Relaxed structures: Y2PtSi3

In Y2PtSi3, one Y atom in 8 (next to 12 Si) was replaced by Ti, Zr or Hf. All runs used one cell of 24 atoms, in which the atoms and the lattice relaxed.

Y2PtSi3 (P6/mmm), relaxed in BEEF-vdW (VASP):
{"group": "P6/mmm", "cell": {"a": 8.141, "c": 4.075}, "sites": [["Pt", "2d", "1/3", "2/3", 0.5], ["Si", "6m", 0.1652, 0.3304, 0.5], ["Y", "1a", 0, 0, 0], ["Y", "3f", 0, 0.5, 0]]}

Ti substituting for Y (next to 12 Si) in Y2PtSi3 (P6/mmm), 1 in 8, relaxed in r2SCAN (our DFT code):
{"group": "P6/mmm", "cell": {"a": 8.069, "c": 8.102}, "sites": [["Pt", "4h", "1/3", "2/3", 0.2484], ["Si", "12o", 0.1647, 0.3294, 0.2448], ["Ti", "1a", 0, 0, 0], ["Y", "1b", 0, 0, 0.5], ["Y", "3f", 0, 0.5, 0], ["Y", "3g", 0, 0.5, 0.5]]}

Ti substituting for Y (next to 12 Si) in Y2PtSi3 (P6/mmm), 1 in 8, relaxed in PBEsol (our DFT code):
{"group": "P6/mmm", "cell": {"a": 8.051, "c": 7.928}, "sites": [["Pt", "4h", "1/3", "2/3", 0.2487], ["Si", "12o", 0.1647, 0.3294, 0.2445], ["Ti", "1a", 0, 0, 0], ["Y", "1b", 0, 0, 0.5], ["Y", "3f", 0, 0.5, 0], ["Y", "3g", 0, 0.5, 0.5]]}

Ti substituting for Y (next to 12 Si) in Y2PtSi3 (P6/mmm), 1 in 8, relaxed in BEEF-vdW (VASP):
{"group": "P6/mmm", "cell": {"a": 8.115, "c": 8.014}, "sites": [["Pt", "4h", "1/3", "2/3", 0.2487], ["Si", "12o", 0.1639, 0.3279, 0.2445], ["Ti", "1a", 0, 0, 0], ["Y", "1b", 0, 0, 0.5], ["Y", "3f", 0, 0.5, 0], ["Y", "3g", 0, 0.5, 0.5]]}

Ti substituting for Y (next to 12 Si) in Y2PtSi3 (P6/mmm), 1 in 8, relaxed in HSE06 (our DFT code):
{"group": "P6/mmm", "cell": {"a": 8.056, "c": 8.069}, "sites": [["Pt", "4h", "1/3", "2/3", 0.2478], ["Si", "12o", 0.1646, 0.3293, 0.2449], ["Ti", "1a", 0, 0, 0], ["Y", "1b", 0, 0, 0.5], ["Y", "3f", 0, 0.5, 0], ["Y", "3g", 0, 0.5, 0.5]]}

Zr substituting for Y (next to 12 Si) in Y2PtSi3 (P6/mmm), 1 in 8, relaxed in r2SCAN (our DFT code):
{"group": "P6/mmm", "cell": {"a": 8.076, "c": 8.136}, "sites": [["Pt", "4h", "1/3", "2/3", 0.2486], ["Si", "12o", 0.1651, 0.3303, 0.2469], ["Y", "1b", 0, 0, 0.5], ["Y", "3f", 0, 0.5, 0], ["Y", "3g", 0, 0.5, 0.5], ["Zr", "1a", 0, 0, 0]]}

Zr substituting for Y (next to 12 Si) in Y2PtSi3 (P6/mmm), 1 in 8, relaxed in PBEsol (our DFT code):
{"group": "P6/mmm", "cell": {"a": 8.055, "c": 7.97}, "sites": [["Pt", "4h", "1/3", "2/3", 0.2481], ["Si", "12o", 0.1652, 0.3304, 0.2469], ["Y", "1b", 0, 0, 0.5], ["Y", "3f", 0, 0.5, 0], ["Y", "3g", 0, 0.5, 0.5], ["Zr", "1a", 0, 0, 0]]}

Zr substituting for Y (next to 12 Si) in Y2PtSi3 (P6/mmm), 1 in 8, relaxed in BEEF-vdW (VASP):
{"group": "P6/mmm", "cell": {"a": 8.12, "c": 8.053}, "sites": [["Pt", "4h", "1/3", "2/3", 0.2481], ["Si", "12o", 0.1644, 0.3289, 0.2469], ["Y", "1b", 0, 0, 0.5], ["Y", "3f", 0, 0.5, 0], ["Y", "3g", 0, 0.5, 0.5], ["Zr", "1a", 0, 0, 0]]}

Zr substituting for Y (next to 12 Si) in Y2PtSi3 (P6/mmm), 1 in 8, relaxed in HSE06 (our DFT code):
{"group": "P6/mmm", "cell": {"a": 8.063, "c": 8.103}, "sites": [["Pt", "4h", "1/3", "2/3", 0.2485], ["Si", "12o", 0.1651, 0.3301, 0.2468], ["Y", "1b", 0, 0, 0.5], ["Y", "3f", 0, 0.5, 0], ["Y", "3g", 0, 0.5, 0.5], ["Zr", "1a", 0, 0, 0]]}

Hf substituting for Y (next to 12 Si) in Y2PtSi3 (P6/mmm), 1 in 8, relaxed in r2SCAN (our DFT code):
{"group": "P6/mmm", "cell": {"a": 8.072, "c": 8.112}, "sites": [["Hf", "1a", 0, 0, 0], ["Pt", "4h", "1/3", "2/3", 0.2485], ["Si", "12o", 0.1649, 0.3299, 0.2458], ["Y", "1b", 0, 0, 0.5], ["Y", "3f", 0, 0.5, 0], ["Y", "3g", 0, 0.5, 0.5]]}

Hf substituting for Y (next to 12 Si) in Y2PtSi3 (P6/mmm), 1 in 8, relaxed in PBEsol (our DFT code):
{"group": "P6/mmm", "cell": {"a": 8.053, "c": 7.951}, "sites": [["Hf", "1a", 0, 0, 0], ["Pt", "4h", "1/3", "2/3", 0.2482], ["Si", "12o", 0.1651, 0.3301, 0.2461], ["Y", "1b", 0, 0, 0.5], ["Y", "3f", 0, 0.5, 0], ["Y", "3g", 0, 0.5, 0.5]]}

Hf substituting for Y (next to 12 Si) in Y2PtSi3 (P6/mmm), 1 in 8, relaxed in BEEF-vdW (VASP):
{"group": "P6/mmm", "cell": {"a": 8.117, "c": 8.031}, "sites": [["Hf", "1a", 0, 0, 0], ["Pt", "4h", "1/3", "2/3", 0.2482], ["Si", "12o", 0.1643, 0.3285, 0.2459], ["Y", "1b", 0, 0, 0.5], ["Y", "3f", 0, 0.5, 0], ["Y", "3g", 0, 0.5, 0.5]]}

Hf substituting for Y (next to 12 Si) in Y2PtSi3 (P6/mmm), 1 in 8, relaxed in HSE06 (our DFT code):
{"group": "P6/mmm", "cell": {"a": 8.06, "c": 8.087}, "sites": [["Hf", "1a", 0, 0, 0], ["Pt", "4h", "1/3", "2/3", 0.2484], ["Si", "12o", 0.1649, 0.3299, 0.2462], ["Y", "1b", 0, 0, 0.5], ["Y", "3f", 0, 0.5, 0], ["Y", "3g", 0, 0.5, 0.5]]}
